Relaxed point defects in In2AsTe (P-3m1)

Each is one defect in a periodic cell, named by the atoms that it adds and removes. Nearby atoms may have rearranged, and its site needn't be the most stable one. Unless it was free, the lattice is the bulk crystal's, which may come from another functional.

As in place of one Te atom (As33In64Te31, charge -1), relaxed in r2SCAN+rVV10:
128
Lattice="0 0 15.964 17.2547 0 0 8.6273 14.943 0" pbc="T T T"
In 4.305 0.009 1.389
In 8.628 0.003 1.406
In 12.951 0.009 1.39
In 17.256 0.008 1.385
In 6.466 3.737 1.406
In 10.79 3.737 1.408
In 15.104 3.737 1.387
In 19.406 3.736 1.385
In 8.628 7.475 1.408
In 12.945 7.473 1.406
In 17.255 7.466 1.388
In 21.564 7.472 1.406
In 10.784 11.215 1.407
In 15.099 11.212 1.407
In 19.412 11.211 1.406
In 23.726 11.216 1.408
As 4.309 2.495 2.364
As 8.629 2.495 2.362
As 12.951 2.495 2.365
As 17.258 2.493 2.367
As 6.472 6.229 2.365
As 10.788 6.23 2.366
As 15.103 6.226 2.362
As 19.41 6.224 2.362
As 8.63 9.966 2.366
As 12.942 9.965 2.362
As 17.257 9.959 2.355
As 21.572 9.965 2.362
As 10.784 13.706 2.363
As 15.094 13.706 2.355
As 19.421 13.705 2.355
As 23.732 13.707 2.364
In 4.31 2.505 4.938
In 8.633 2.508 4.934
In 12.955 2.504 4.939
In 17.258 2.507 4.942
In 6.471 6.244 4.937
In 10.79 6.241 4.939
In 15.106 6.24 4.936
In 19.409 6.242 4.936
In 8.632 9.984 4.938
In 12.945 9.979 4.934
In 17.256 9.979 4.927
In 21.57 9.982 4.935
In 10.788 13.722 4.937
In 15.098 13.717 4.927
In 19.416 13.717 4.927
In 23.73 13.72 4.938
Te 2.158 1.264 6.316
Te 6.478 1.263 6.298
Te 10.79 1.263 6.3
Te 15.107 1.261 6.318
Te 4.317 5 6.301
Te 8.631 5 6.302
Te 12.947 4.999 6.302
Te 17.26 4.998 6.312
Te 6.475 8.738 6.3
Te 10.789 8.734 6.301
Te 15.103 8.736 6.297
Te 19.413 8.739 6.297
Te 8.635 12.473 6.302
Te 12.948 12.469 6.297
Te 17.257 12.472 6.291
Te 21.57 12.474 6.299
As 17.25 2.474 9.621
Te 4.285 2.463 9.696
Te 8.622 2.466 9.696
Te 12.963 2.465 9.7
Te 6.465 6.205 9.68
Te 10.778 6.21 9.683
Te 15.109 6.19 9.694
Te 19.387 6.193 9.694
Te 8.622 9.939 9.679
Te 17.25 9.949 9.68
Te 21.556 9.948 9.696
Te 12.945 9.95 9.693
Te 10.774 13.703 9.694
Te 15.093 13.681 9.681
Te 19.408 13.681 9.682
Te 23.73 13.704 9.697
In 6.442 1.232 11.042
In 10.805 1.232 11.043
In 1.944 1.347 10.958
In 15.308 1.348 10.963
In 17.251 4.721 10.96
In 4.298 4.957 11.034
In 8.624 4.963 11.043
In 12.948 4.957 11.036
In 6.466 8.696 11.042
In 10.783 8.699 11.042
In 15.104 8.674 11.04
In 19.399 8.675 11.041
In 8.626 12.442 11.035
In 17.252 12.437 11.042
In 12.922 12.455 11.041
In 21.584 12.455 11.042
As 2.152 1.237 13.549
As 17.25 4.971 13.549
As 6.466 1.234 13.615
As 10.781 1.234 13.617
As 15.097 1.237 13.553
As 4.298 4.964 13.612
As 8.624 4.967 13.618
As 12.951 4.964 13.614
As 6.464 8.708 13.617
As 10.784 8.708 13.617
As 15.097 8.709 13.614
As 19.406 8.71 13.615
As 12.94 12.445 13.615
As 17.25 12.444 13.616
As 21.565 12.444 13.616
As 8.625 12.456 13.613
In 4.289 0.004 14.545
In 12.963 0.004 14.545
In 17.255 0.024 14.542
In 15.128 3.709 14.544
In 19.379 3.709 14.542
In 17.253 7.437 14.544
In 6.459 3.726 14.566
In 10.793 3.727 14.567
In 4.307 7.453 14.565
In 8.625 7.462 14.566
In 12.944 7.454 14.565
In 6.476 11.205 14.566
In 10.778 11.205 14.565
In 15.094 11.196 14.569
In 19.412 11.198 14.568
In 17.253 14.937 14.568
